Relaxed structures from a DFT study of the reaction O-H* + SiCl4 → O-SiCl3* + HCl (first ligand exchange) on hydroxylated α-Al2O3(0001), with 15.3 bridging OH per nm²

They can include metastable forms and reference structures, such as a clean host or a free molecule. Learned potentials proposed many of the starting structures, and made any amorphous part.

A slab (Al49Cl4H21O84Si), relaxed in r2SCAN+rVV10 with the first 35 atoms held:
159
Lattice="12.5758 0 0 -6.2879 10.891 0 0 0 25" pbc="T T F"
Al 0.001 0 6
Al 8.085 1.556 6
Al 3.594 3.112 6
Al -0.897 4.668 6
Al 7.187 6.224 6
Al 2.696 7.78 6
Al -1.796 9.335 6
O 11.002 0.59 6.137
O 1.299 1.069 6.137
O 3.871 1.453 6.137
O 6.511 2.146 6.137
O 9.383 2.625 6.137
O -0.621 3.009 6.137
O 2.019 3.702 6.137
O 4.892 4.181 6.137
O 7.464 4.565 6.137
O -2.472 5.258 6.137
O 0.401 5.737 6.137
O 2.972 6.121 6.137
O 5.612 6.814 6.137
O -4.091 7.293 6.137
O -1.519 7.677 6.137
O 1.121 8.369 6.137
O 3.994 8.848 6.137
O 6.565 9.233 6.137
O -3.37 9.925 6.137
O -0.498 10.404 6.137
O 2.074 10.789 6.137
Al 5.391 1.038 7.002
Al 0.899 2.594 7.002
Al 8.984 4.149 7.002
Al 4.492 5.705 7.002
Al 0.001 7.261 7.002
Al -4.491 8.817 7.002
Al 3.594 10.373 7.002
Al 2.695 0.519 7.28
Al 10.78 2.075 7.281
Al 6.289 3.631 7.28
Al 1.797 5.187 7.28
Al -2.694 6.743 7.281
Al 5.39 8.298 7.281
Al 0.899 9.854 7.281
O 4.275 0.065 8.28
O 6.789 0.559 8.278
O 9.598 0.932 8.279
O -0.216 1.621 8.28
O 2.297 2.115 8.278
O 5.106 2.489 8.279
O 7.868 3.177 8.28
O 10.382 3.671 8.277
O 0.615 4.045 8.278
O 3.377 4.733 8.28
O 5.89 5.227 8.278
O 8.7 5.6 8.278
O -1.114 6.289 8.28
O 1.399 6.783 8.278
O 4.208 7.157 8.279
O 6.97 7.845 8.28
O -3.092 8.338 8.278
O -0.283 8.712 8.279
O 2.479 9.4 8.281
O 4.992 9.894 8.278
O -4.775 10.268 8.279
Al -0.897 4.667 9.15
Al -1.795 9.334 9.15
Al 8.086 1.555 9.15
Al 3.594 3.111 9.15
Al 7.188 6.222 9.151
Al 2.697 7.777 9.151
Al -6.287 10.89 9.151
Al 5.387 1.038 9.611
Al 0.896 2.594 9.611
Al 8.981 4.151 9.611
Al 4.49 5.706 9.61
Al -0.002 7.262 9.611
Al -4.494 8.817 9.611
Al 3.59 10.373 9.611
O 8.36 0.12 10.464
O 11.186 0.478 10.468
O 1.112 0.965 10.467
O 3.869 1.676 10.463
O 6.694 2.033 10.468
O 9.196 2.519 10.464
O -0.623 3.232 10.462
O 2.204 3.589 10.466
O 4.705 4.076 10.465
O 7.461 4.788 10.461
O -2.286 5.147 10.465
O 0.213 5.633 10.466
O 2.971 6.344 10.462
O 5.797 6.701 10.468
O 8.298 7.187 10.465
O -1.521 7.899 10.464
O 1.304 8.257 10.469
O 3.807 8.744 10.467
O 6.564 9.456 10.464
O -3.187 9.814 10.466
O -0.685 10.3 10.464
Al 2.696 0.518 11.386
Al 10.78 2.074 11.385
Al 6.289 3.629 11.385
Al 1.799 5.184 11.384
Al -2.695 6.74 11.387
Al 5.392 8.297 11.386
Al 0.898 9.852 11.387
Al 12.553 0.022 11.723
Al 8.062 1.576 11.722
Al 3.572 3.132 11.722
Al -0.919 4.687 11.72
Al 7.165 6.243 11.723
Al 2.674 7.799 11.722
Al -1.821 9.355 11.719
O 6.939 0.442 12.612
H 4.821 0.6 12.649
O 9.604 1.099 12.567
O -0.425 1.543 12.63
O 2.448 1.999 12.611
H 0.326 2.161 12.65
O 5.113 2.655 12.567
O 7.662 3.097 12.627
O -2.052 3.557 12.598
H 8.417 3.711 12.643
O 0.623 4.209 12.562
O 3.171 4.653 12.628
O 6.042 5.11 12.611
H 3.924 5.268 12.649
O 8.708 5.763 12.559
O -1.321 6.205 12.638
O 1.551 6.663 12.606
O 4.216 7.322 12.567
O 6.765 7.765 12.63
O -2.948 8.223 12.602
H 7.521 8.377 12.648
O -0.281 8.881 12.568
O 2.271 9.318 12.632
O 5.143 9.778 12.611
O -4.769 10.436 12.569
O -2.22 10.875 12.628
H -0.57 6.824 12.655
H 3.024 9.933 12.653
H 7.341 0.156 13.436
H 2.849 1.712 13.435
H -1.674 3.284 13.437
H 6.442 4.821 13.434
H 1.946 6.369 13.43
H -2.581 7.948 13.445
H 5.543 9.489 13.434
H 9.774 1.357 13.473
H 5.281 2.914 13.472
H 0.788 4.457 13.471
H 8.893 5.995 13.468
H 4.388 7.577 13.472
H -0.14 9.172 13.469
H -4.603 10.701 13.473
Cl 0.208 7.373 15.598
Cl -0.794 4.222 15.791
Cl -3.034 6.693 15.834
Si -1.166 6.123 16.385
Cl -1.059 6.194 18.404

A slab (Al49Cl4H21O84Si), relaxed in r2SCAN+rVV10 with the first 35 atoms held:
159
Lattice="12.5758 0 0 -6.2879 10.891 0 0 0 25" pbc="T T F"
Al 0.001 0 6
Al 8.085 1.556 6
Al 3.594 3.112 6
Al -0.897 4.668 6
Al 7.187 6.224 6
Al 2.696 7.78 6
Al -1.796 9.335 6
O 11.002 0.59 6.137
O 1.299 1.069 6.137
O 3.871 1.453 6.137
O 6.511 2.146 6.137
O 9.383 2.625 6.137
O -0.621 3.009 6.137
O 2.019 3.702 6.137
O 4.892 4.181 6.137
O 7.464 4.565 6.137
O -2.472 5.258 6.137
O 0.401 5.737 6.137
O 2.972 6.121 6.137
O 5.612 6.814 6.137
O -4.091 7.293 6.137
O -1.519 7.677 6.137
O 1.121 8.369 6.137
O 3.994 8.848 6.137
O 6.565 9.233 6.137
O -3.37 9.925 6.137
O -0.498 10.404 6.137
O 2.074 10.789 6.137
Al 5.391 1.038 7.002
Al 0.899 2.594 7.002
Al 8.984 4.149 7.002
Al 4.492 5.705 7.002
Al 0.001 7.261 7.002
Al -4.491 8.817 7.002
Al 3.594 10.373 7.002
Al 2.696 0.519 7.281
Al 10.78 2.075 7.281
Al 6.289 3.631 7.281
Al 1.797 5.187 7.28
Al -2.694 6.743 7.281
Al 5.39 8.298 7.281
Al 0.899 9.854 7.281
O 4.276 0.065 8.28
O 6.789 0.559 8.278
O 9.598 0.933 8.279
O -0.216 1.621 8.281
O 2.297 2.115 8.277
O 5.107 2.489 8.278
O 7.869 3.177 8.28
O 10.382 3.671 8.278
O 0.615 4.044 8.278
O 3.377 4.733 8.279
O 5.89 5.227 8.278
O 8.699 5.601 8.279
O -1.115 6.289 8.279
O 1.399 6.783 8.277
O 4.208 7.156 8.279
O 6.97 7.845 8.281
O -3.093 8.338 8.278
O -0.283 8.712 8.279
O 2.479 9.401 8.281
O 4.992 9.894 8.279
O -4.775 10.268 8.279
Al 3.595 3.11 9.149
Al -0.897 4.667 9.149
Al 8.086 1.554 9.151
Al 7.187 6.222 9.151
Al 2.696 7.778 9.151
Al -1.795 9.334 9.151
Al -6.287 10.89 9.151
Al 5.388 1.038 9.611
Al 0.895 2.594 9.611
Al 8.98 4.15 9.611
Al 4.489 5.706 9.611
Al -0.002 7.262 9.611
Al -4.494 8.817 9.612
Al 3.591 10.373 9.612
O 8.361 0.121 10.464
O 11.185 0.478 10.469
O 1.111 0.965 10.466
O 3.868 1.676 10.46
O 6.695 2.033 10.466
O 9.197 2.521 10.466
O -0.623 3.232 10.463
O 2.202 3.589 10.468
O 4.704 4.077 10.464
O 7.461 4.788 10.463
O -2.289 5.146 10.467
O 0.213 5.632 10.462
O 2.97 6.343 10.463
O 5.796 6.701 10.468
O 8.298 7.188 10.466
O -1.521 7.9 10.463
O 1.305 8.257 10.467
O 3.807 8.743 10.467
O 6.563 9.456 10.464
O -3.187 9.813 10.468
O -0.684 10.3 10.466
Al 2.696 0.518 11.385
Al 10.78 2.074 11.387
Al 6.289 3.629 11.385
Al 1.796 5.185 11.385
Al -2.694 6.742 11.386
Al 5.391 8.296 11.388
Al 0.9 9.852 11.387
Al 12.554 0.02 11.723
Al 8.062 1.576 11.722
Al 3.572 3.131 11.718
Al -0.922 4.689 11.718
Al 7.163 6.243 11.723
Al 2.673 7.798 11.722
Al -1.818 9.356 11.723
O 6.939 0.443 12.611
O 9.604 1.1 12.57
O -0.421 1.543 12.63
O 2.45 1.997 12.606
H 0.332 2.159 12.644
O 5.115 2.653 12.559
O 7.662 3.098 12.628
O -2.045 3.556 12.609
H 8.414 3.713 12.649
O 0.618 4.216 12.568
O 3.168 4.648 12.63
O 6.038 5.11 12.611
O 8.705 5.767 12.567
O -1.321 6.209 12.627
O 1.547 6.665 12.605
H -0.567 6.823 12.648
O 4.214 7.321 12.568
O 6.763 7.764 12.629
O -2.943 8.223 12.61
O -0.277 8.878 12.568
O 2.272 9.319 12.63
O 5.142 9.778 12.612
O -4.768 10.434 12.568
O -2.219 10.877 12.63
H 4.821 0.602 12.652
H 3.921 5.264 12.656
H 7.516 8.379 12.65
H 3.025 9.933 12.652
H 7.336 0.157 13.436
H 2.852 1.708 13.43
H -1.647 3.278 13.437
H 6.433 4.823 13.438
H 1.938 6.372 13.431
H -2.548 7.937 13.437
H 5.54 9.488 13.436
H 9.768 1.368 13.473
H 5.27 2.925 13.462
H 0.763 4.504 13.469
H 8.874 6.023 13.473
H 4.381 7.571 13.476
H -0.107 9.135 13.474
H -4.598 10.693 13.473
Cl 0.867 2.548 15.559
Cl 4.127 3.008 15.877
Cl 2.058 5.615 15.925
Si 2.297 3.668 16.441
Cl 2.147 3.513 18.452

A slab (Al49Cl4H21O84Si), relaxed in r2SCAN+rVV10 with the first 35 atoms held:
159
Lattice="12.5758 0 0 -6.2879 10.891 0 0 0 25" pbc="T T F"
Al 0.001 0 6
Al 8.085 1.556 6
Al 3.594 3.112 6
Al -0.897 4.668 6
Al 7.187 6.224 6
Al 2.696 7.78 6
Al -1.796 9.335 6
O 11.002 0.59 6.137
O 1.299 1.069 6.137
O 3.871 1.453 6.137
O 6.511 2.146 6.137
O 9.383 2.625 6.137
O -0.621 3.009 6.137
O 2.019 3.702 6.137
O 4.892 4.181 6.137
O 7.464 4.565 6.137
O -2.472 5.258 6.137
O 0.401 5.737 6.137
O 2.972 6.121 6.137
O 5.612 6.814 6.137
O -4.091 7.293 6.137
O -1.519 7.677 6.137
O 1.121 8.369 6.137
O 3.994 8.848 6.137
O 6.565 9.233 6.137
O -3.37 9.925 6.137
O -0.498 10.404 6.137
O 2.074 10.789 6.137
Al 5.391 1.038 7.002
Al 0.899 2.594 7.002
Al 8.984 4.149 7.002
Al 4.492 5.705 7.002
Al 0.001 7.261 7.002
Al -4.491 8.817 7.002
Al 3.594 10.373 7.002
Al 2.695 0.519 7.281
Al 10.78 2.075 7.281
Al 6.289 3.631 7.281
Al 1.797 5.187 7.28
Al -2.694 6.743 7.281
Al 5.39 8.299 7.281
Al 0.899 9.854 7.281
O 4.275 0.065 8.281
O 6.789 0.559 8.278
O 9.598 0.933 8.279
O -0.216 1.621 8.28
O 2.297 2.115 8.278
O 5.107 2.489 8.279
O 7.868 3.177 8.28
O 10.382 3.671 8.277
O 0.615 4.045 8.278
O 3.377 4.733 8.28
O 5.89 5.227 8.278
O 8.699 5.601 8.279
O -1.115 6.289 8.28
O 1.399 6.783 8.277
O 4.208 7.156 8.279
O 6.97 7.844 8.281
O -3.093 8.338 8.278
O -0.284 8.712 8.279
O 2.479 9.401 8.279
O 4.992 9.894 8.278
O -4.775 10.268 8.279
Al 2.696 7.778 9.149
Al 0.001 -0.001 9.151
Al 8.086 1.555 9.151
Al 3.594 3.11 9.15
Al -0.897 4.666 9.15
Al 7.187 6.222 9.151
Al -1.795 9.334 9.152
Al 5.387 1.038 9.611
Al 0.896 2.594 9.611
Al 8.981 4.15 9.611
Al 4.489 5.706 9.611
Al -0.002 7.262 9.611
Al -4.494 8.818 9.611
Al 3.591 10.374 9.611
O 8.36 0.121 10.463
O 11.185 0.477 10.468
O 1.111 0.963 10.464
O 3.869 1.676 10.462
O 6.695 2.034 10.468
O 9.197 2.521 10.467
O -0.624 3.232 10.461
O 2.205 3.591 10.465
O 4.705 4.077 10.467
O 7.462 4.788 10.462
O -2.288 5.145 10.467
O 0.213 5.632 10.464
O 2.97 6.343 10.463
O 5.795 6.701 10.47
O 8.298 7.188 10.467
O -1.521 7.901 10.463
O 1.305 8.258 10.465
O 3.807 8.744 10.464
O 6.563 9.455 10.465
O -3.187 9.813 10.469
O -0.685 10.3 10.468
Al 2.695 0.518 11.385
Al 10.781 2.073 11.387
Al 6.29 3.629 11.386
Al 1.796 5.185 11.386
Al -2.693 6.741 11.384
Al 5.39 8.296 11.387
Al 0.899 9.853 11.386
Al 12.554 0.019 11.722
Al 8.063 1.576 11.723
Al 3.572 3.132 11.721
Al -0.92 4.687 11.721
Al 7.165 6.243 11.723
Al 2.671 7.799 11.718
Al -1.819 9.357 11.725
O 6.938 0.443 12.609
O 9.604 1.099 12.568
O -0.421 1.541 12.627
O 2.439 2 12.597
H 0.333 2.155 12.643
O 5.113 2.655 12.566
O 7.662 3.097 12.629
O -2.041 3.555 12.614
H 8.416 3.711 12.649
O 0.622 4.208 12.559
O 3.169 4.65 12.637
O 6.041 5.109 12.607
O 8.709 5.766 12.564
O -1.32 6.209 12.627
O 1.544 6.668 12.601
H -0.565 6.822 12.642
O 4.211 7.326 12.567
O 6.762 7.762 12.633
O -2.942 8.222 12.611
O -0.276 8.877 12.566
O 2.271 9.319 12.628
O 5.142 9.777 12.612
O -4.769 10.434 12.568
O -2.221 10.878 12.63
H 4.819 0.603 12.651
H 3.92 5.269 12.655
H 7.515 8.377 12.653
H 3.024 9.935 12.65
H 7.331 0.155 13.436
H 2.816 1.728 13.436
H -1.633 3.271 13.436
H 6.434 4.818 13.434
H 1.909 6.392 13.444
H -2.544 7.933 13.435
H 5.543 9.492 13.436
H 9.771 1.362 13.473
H 5.278 2.903 13.475
H 0.802 4.443 13.469
H 8.886 6.015 13.471
H 4.352 7.61 13.47
H -0.092 9.105 13.477
H -4.6 10.697 13.473
Cl 4.696 5.837 15.598
Cl 3.566 2.728 15.805
Cl 1.43 5.29 15.814
Si 3.27 4.646 16.384
Cl 3.362 4.728 18.404

A slab (Al49Cl4H21O84Si), relaxed in r2SCAN+rVV10 with the first 35 atoms held:
159
Lattice="12.5758 0 0 -6.2879 10.891 0 0 0 25" pbc="T T F"
Al 0.001 0 6
Al 8.085 1.556 6
Al 3.594 3.112 6
Al -0.897 4.668 6
Al 7.187 6.224 6
Al 2.696 7.78 6
Al -1.796 9.335 6
O 11.002 0.59 6.137
O 1.299 1.069 6.137
O 3.871 1.453 6.137
O 6.511 2.146 6.137
O 9.383 2.625 6.137
O -0.621 3.009 6.137
O 2.019 3.702 6.137
O 4.892 4.181 6.137
O 7.464 4.565 6.137
O -2.472 5.258 6.137
O 0.401 5.737 6.137
O 2.972 6.121 6.137
O 5.612 6.814 6.137
O -4.091 7.293 6.137
O -1.519 7.677 6.137
O 1.121 8.369 6.137
O 3.994 8.848 6.137
O 6.565 9.233 6.137
O -3.37 9.925 6.137
O -0.498 10.404 6.137
O 2.074 10.788 6.137
Al 5.39 1.038 7.002
Al 0.899 2.594 7.002
Al 8.984 4.149 7.002
Al 4.492 5.705 7.002
Al 0.001 7.261 7.002
Al -4.49 8.817 7.002
Al 3.594 10.373 7.002
Al 2.695 0.519 7.281
Al 10.78 2.075 7.281
Al 6.289 3.631 7.281
Al 1.797 5.187 7.281
Al -2.694 6.743 7.281
Al 5.39 8.299 7.281
Al 0.899 9.854 7.281
O 4.275 0.065 8.281
O 6.788 0.559 8.278
O 9.598 0.933 8.279
O -0.216 1.621 8.28
O 2.297 2.115 8.278
O 5.106 2.489 8.278
O 7.869 3.177 8.28
O 10.382 3.671 8.278
O 0.615 4.045 8.278
O 3.377 4.733 8.28
O 5.89 5.227 8.278
O 8.7 5.601 8.279
O -1.114 6.289 8.28
O 1.399 6.782 8.278
O 4.208 7.156 8.279
O 6.97 7.845 8.281
O -3.092 8.338 8.279
O -0.284 8.712 8.279
O 2.479 9.401 8.28
O 4.992 9.894 8.278
O -4.775 10.268 8.279
Al 3.594 3.111 9.15
Al 2.696 7.778 9.15
Al 8.086 1.555 9.151
Al -0.896 4.666 9.151
Al 7.188 6.222 9.151
Al -1.795 9.334 9.152
Al -6.287 10.89 9.151
Al 5.387 1.038 9.611
Al 0.896 2.594 9.611
Al 8.981 4.15 9.611
Al 4.489 5.706 9.611
Al -0.003 7.262 9.611
Al -4.494 8.817 9.612
Al 3.59 10.373 9.611
O 8.36 0.121 10.463
O 11.185 0.477 10.468
O 1.111 0.964 10.465
O 3.868 1.676 10.462
O 6.695 2.033 10.466
O 9.197 2.52 10.466
O -0.624 3.232 10.462
O 2.205 3.591 10.466
O 4.705 4.077 10.466
O 7.463 4.788 10.462
O -2.288 5.145 10.469
O 0.213 5.632 10.465
O 2.97 6.343 10.464
O 5.796 6.701 10.47
O 8.298 7.188 10.468
O -1.521 7.9 10.464
O 1.304 8.258 10.466
O 3.806 8.744 10.465
O 6.563 9.455 10.465
O -3.187 9.813 10.469
O -0.685 10.3 10.467
Al 2.695 0.518 11.386
Al 10.781 2.073 11.386
Al 6.29 3.629 11.384
Al 1.796 5.184 11.387
Al -2.693 6.741 11.387
Al 5.39 8.296 11.387
Al 0.899 9.853 11.387
Al 12.553 0.02 11.722
Al 8.063 1.576 11.722
Al 3.572 3.132 11.72
Al -0.92 4.687 11.723
Al 7.165 6.243 11.722
Al 2.671 7.799 11.719
Al -1.82 9.357 11.724
O 6.939 0.443 12.61
H 4.819 0.604 12.65
O 9.604 1.099 12.568
O -0.422 1.541 12.628
O 2.441 2.001 12.6
H 0.331 2.156 12.645
O 5.114 2.654 12.563
O 7.662 3.097 12.628
O -2.043 3.554 12.611
H 8.416 3.711 12.649
O 0.623 4.208 12.56
O 3.171 4.65 12.638
O 6.042 5.107 12.605
O 8.707 5.766 12.568
O -1.319 6.209 12.63
O 1.544 6.667 12.602
H -0.564 6.822 12.648
O 4.211 7.326 12.569
O 6.762 7.762 12.633
O -2.942 8.222 12.612
O -0.278 8.88 12.569
O 2.271 9.319 12.628
O 5.143 9.777 12.612
H 3.023 9.936 12.65
O -4.769 10.435 12.569
O -2.221 10.879 12.631
H 3.922 5.268 12.654
H 7.516 8.376 12.654
H 7.336 0.159 13.437
H 2.824 1.727 13.436
H -1.642 3.265 13.435
H 6.438 4.811 13.428
H 1.913 6.391 13.444
H -2.542 7.935 13.436
H 5.547 9.49 13.435
H 9.771 1.361 13.472
H 5.279 2.902 13.471
H 0.805 4.444 13.469
H 8.875 6.024 13.473
H 4.352 7.616 13.469
H -0.111 9.143 13.473
H -4.603 10.7 13.473
Cl 4.723 5.805 15.59
Cl 3.702 2.661 15.796
Cl 1.478 5.145 15.835
Si 3.344 4.566 16.384
Cl 3.455 4.643 18.403

A slab (Al49Cl3H20O84Si), relaxed in r2SCAN+rVV10 with the first 35 atoms held:
157
Lattice="12.5758 0 0 -6.2879 10.891 0 0 0 25" pbc="T T F"
Al 0.001 0 6
Al 8.085 1.556 6
Al 3.594 3.112 6
Al -0.897 4.668 6
Al 7.187 6.224 6
Al 2.696 7.78 6
Al -1.796 9.335 6
O 11.002 0.59 6.137
O 1.299 1.069 6.137
O 3.871 1.453 6.137
O 6.511 2.146 6.137
O 9.383 2.625 6.137
O -0.621 3.009 6.137
O 2.019 3.702 6.137
O 4.892 4.181 6.137
O 7.464 4.565 6.137
O -2.472 5.258 6.137
O 0.401 5.737 6.137
O 2.972 6.121 6.137
O 5.612 6.814 6.137
O -4.091 7.293 6.137
O -1.519 7.677 6.137
O 1.121 8.369 6.137
O 3.994 8.848 6.137
O 6.565 9.233 6.137
O -3.37 9.925 6.137
O -0.498 10.404 6.137
O 2.074 10.789 6.137
Al 5.391 1.038 7.002
Al 0.899 2.594 7.002
Al 8.984 4.149 7.002
Al 4.492 5.705 7.002
Al 0.001 7.261 7.002
Al -4.491 8.817 7.002
Al 3.594 10.373 7.002
Al 2.696 0.518 7.278
Al 10.779 2.075 7.28
Al 6.29 3.631 7.28
Al 1.797 5.188 7.281
Al -2.694 6.743 7.281
Al 5.39 8.298 7.283
Al 0.899 9.856 7.281
O 4.277 0.066 8.275
O 6.791 0.562 8.276
O 9.598 0.934 8.278
O -0.215 1.62 8.278
O 2.298 2.111 8.27
O 5.108 2.488 8.275
O 7.87 3.178 8.28
O 10.382 3.671 8.275
O 0.616 4.047 8.279
O 3.374 4.737 8.287
O 5.889 5.226 8.273
O 8.701 5.601 8.278
O -1.109 6.288 8.282
O 1.402 6.785 8.286
O 4.199 7.152 8.293
O 6.97 7.845 8.277
O -3.091 8.339 8.274
O -0.278 8.712 8.281
O 2.474 9.402 8.285
O 4.99 9.893 8.277
O -4.776 10.268 8.276
Al 3.598 3.104 9.143
Al -0.899 4.663 9.15
Al 7.186 6.222 9.149
Al -1.794 9.336 9.146
Al 8.088 1.558 9.153
Al 2.691 7.788 9.167
Al 6.288 10.886 9.151
Al 5.394 1.038 9.61
Al 0.891 2.582 9.601
Al 8.983 4.153 9.612
Al 4.487 5.707 9.617
Al -0.001 7.267 9.614
Al -4.492 8.819 9.608
Al 3.591 10.376 9.614
O 2.214 3.565 10.44
O 8.362 0.125 10.463
O 11.188 0.482 10.465
O 1.113 0.962 10.462
O 3.876 1.674 10.461
O 6.699 2.038 10.466
O 9.203 2.525 10.466
O -0.62 3.24 10.453
O 4.711 4.074 10.459
O 7.466 4.791 10.461
O -2.28 5.151 10.464
O 0.234 5.649 10.485
O 2.938 6.342 10.51
O 5.802 6.701 10.453
O 8.299 7.19 10.46
O -1.525 7.901 10.454
O 1.305 8.244 10.504
O 3.801 8.74 10.461
O 6.564 9.458 10.456
O -3.187 9.817 10.46
O -0.681 10.302 10.455
Al 1.814 5.118 11.339
Al 2.696 0.519 11.386
Al 10.788 2.083 11.389
Al 6.298 3.634 11.388
Al -2.7 6.747 11.382
Al 5.399 8.301 11.378
Al 0.901 9.864 11.392
Al 12.553 0.019 11.725
Al 8.069 1.582 11.727
Al 3.592 3.121 11.714
Al -0.914 4.706 11.726
Al 7.165 6.247 11.72
Al -1.822 9.362 11.71
Al 2.686 7.807 11.761
O 0.647 4.262 12.516
O 4.254 7.317 12.511
O -0.277 8.889 12.537
O 6.936 0.453 12.605
H 4.823 0.602 12.649
O 9.613 1.114 12.568
O -0.413 1.549 12.621
O 2.442 2.013 12.599
H 0.356 2.142 12.631
O 5.121 2.659 12.57
O 7.667 3.104 12.626
O -2.025 3.569 12.612
O 3.165 4.659 12.578
O 6.038 5.116 12.602
H 3.907 5.286 12.611
O 8.708 5.77 12.561
O -1.325 6.229 12.618
H -0.624 6.9 12.623
O 6.771 7.771 12.616
O -2.944 8.232 12.601
H 7.525 8.383 12.645
O 2.283 9.346 12.627
O 5.133 9.784 12.593
O -4.765 10.44 12.56
O -2.22 10.881 12.62
H 8.416 3.723 12.651
H 3.036 9.961 12.654
O 1.645 6.788 12.962
H 2.806 1.739 13.444
H 0.892 4.312 13.442
H 6.412 4.844 13.443
H 4.448 7.437 13.441
H -2.571 7.963 13.445
H 5.457 9.497 13.449
H 7.294 0.17 13.45
H 9.776 1.354 13.479
H 5.284 2.909 13.479
H -1.647 3.293 13.45
H 8.882 6.014 13.47
H -0.156 9.11 13.462
H -4.59 10.656 13.475
Si 1.649 6.819 14.54
Cl 1.426 4.974 15.437
Cl 3.338 7.58 15.445
Cl 0.128 7.915 15.407

A slab (Al49Cl3H20O84Si), relaxed in r2SCAN+rVV10 with the first 35 atoms held:
157
Lattice="12.5758 0 0 -6.2879 10.891 0 0 0 25" pbc="T T F"
Al 0.001 0 6
Al 8.085 1.556 6
Al 3.594 3.112 6
Al -0.897 4.668 6
Al 7.187 6.224 6
Al 2.696 7.78 6
Al -1.796 9.335 6
O 11.002 0.59 6.137
O 1.299 1.069 6.137
O 3.871 1.453 6.137
O 6.511 2.146 6.137
O 9.383 2.625 6.137
O -0.621 3.009 6.137
O 2.019 3.702 6.137
O 4.892 4.181 6.137
O 7.464 4.565 6.137
O -2.472 5.258 6.137
O 0.401 5.737 6.137
O 2.972 6.121 6.137
O 5.612 6.814 6.137
O -4.091 7.293 6.137
O -1.519 7.677 6.137
O 1.121 8.369 6.137
O 3.994 8.848 6.137
O 6.565 9.233 6.137
O -3.37 9.925 6.137
O -0.498 10.404 6.137
O 2.074 10.789 6.137
Al 5.391 1.038 7.002
Al 0.899 2.594 7.002
Al 8.984 4.149 7.002
Al 4.492 5.705 7.002
Al 0.001 7.261 7.002
Al -4.491 8.817 7.002
Al 3.594 10.373 7.002
Al 2.696 0.518 7.278
Al 10.779 2.075 7.28
Al 6.29 3.631 7.281
Al 1.797 5.188 7.282
Al -2.694 6.742 7.281
Al 5.39 8.3 7.283
Al 0.9 9.856 7.281
O 4.279 0.064 8.277
O 6.79 0.562 8.277
O 9.598 0.936 8.277
O -0.214 1.621 8.277
O 2.299 2.111 8.269
O 5.107 2.489 8.277
O 7.868 3.18 8.282
O 10.38 3.672 8.274
O 0.616 4.047 8.278
O 3.375 4.737 8.288
O 5.888 5.226 8.277
O 8.698 5.601 8.279
O -1.109 6.287 8.282
O 1.405 6.784 8.287
O 4.199 7.151 8.293
O 6.969 7.845 8.276
O -3.09 8.338 8.273
O -0.277 8.71 8.281
O 2.474 9.403 8.283
O 4.99 9.895 8.275
O -4.773 10.268 8.275
Al 3.596 3.104 9.14
Al -0.9 4.662 9.147
Al 7.183 6.225 9.146
Al -1.791 9.332 9.148
Al 8.089 1.558 9.155
Al 2.691 7.792 9.168
Al 6.289 10.887 9.152
Al 5.396 1.033 9.61
Al 0.889 2.582 9.601
Al 8.979 4.154 9.612
Al 4.486 5.71 9.618
Al 0.005 7.263 9.615
Al -4.49 8.821 9.605
Al 3.593 10.38 9.616
O -0.624 3.241 10.449
O 2.212 3.561 10.441
O 6.569 9.466 10.449
O 8.36 0.131 10.459
O 11.19 0.49 10.46
O 1.118 0.963 10.462
O 3.875 1.665 10.459
O 6.694 2.039 10.468
O 9.195 2.53 10.469
O 4.703 4.075 10.467
O 7.456 4.795 10.469
O -2.283 5.152 10.461
O 0.236 5.645 10.485
O 2.947 6.328 10.524
O 5.797 6.707 10.462
O 8.303 7.189 10.452
O -1.519 7.898 10.455
O 1.311 8.235 10.5
O 3.804 8.739 10.454
O -3.179 9.81 10.459
O -0.674 10.296 10.461
Al 2.7 0.501 11.387
Al 10.783 2.086 11.39
Al 6.286 3.637 11.381
Al 1.813 5.117 11.352
Al -2.697 6.745 11.38
Al 5.404 8.333 11.381
Al 0.914 9.856 11.39
Al -0.013 0.037 11.73
Al 8.06 1.588 11.732
Al 3.577 3.087 11.708
Al -0.915 4.704 11.72
Al 7.172 6.264 11.711
Al -1.807 9.353 11.716
Al 2.705 7.792 11.764
O 0.645 4.241 12.512
O 6.938 0.448 12.612
H 4.837 0.585 12.649
O 9.605 1.129 12.567
O -0.413 1.564 12.618
O 2.44 1.985 12.598
H 0.345 2.171 12.629
O 5.119 2.669 12.563
O 7.646 3.125 12.623
O -2.034 3.577 12.606
H 8.4 3.738 12.649
O 3.146 4.605 12.605
H 3.955 5.131 12.633
O 5.994 5.166 12.618
O 8.699 5.768 12.562
O -1.325 6.228 12.612
H -0.623 6.897 12.622
O 4.268 7.464 12.577
O 6.786 7.786 12.6
O -2.943 8.228 12.596
H 7.536 8.401 12.638
O -0.267 8.871 12.553
O 2.295 9.348 12.591
O 5.13 9.823 12.568
H 3.06 9.948 12.623
O -4.76 10.43 12.556
O -2.211 10.871 12.621
O 1.671 6.756 12.94
H 4.664 6.735 13.054
H 7.309 0.153 13.448
H 2.796 1.717 13.448
H 0.827 4.34 13.448
H -2.583 7.961 13.446
H 5.347 9.466 13.431
H 9.786 1.331 13.484
H 5.294 2.861 13.483
H -1.669 3.307 13.452
H 6.372 4.875 13.453
H 8.874 6.018 13.469
H -0.111 9.096 13.473
H -4.59 10.634 13.475
Si 1.741 6.766 14.525
Cl 0.558 5.31 15.391
Cl 3.575 6.462 15.388
Cl 1.037 8.489 15.417
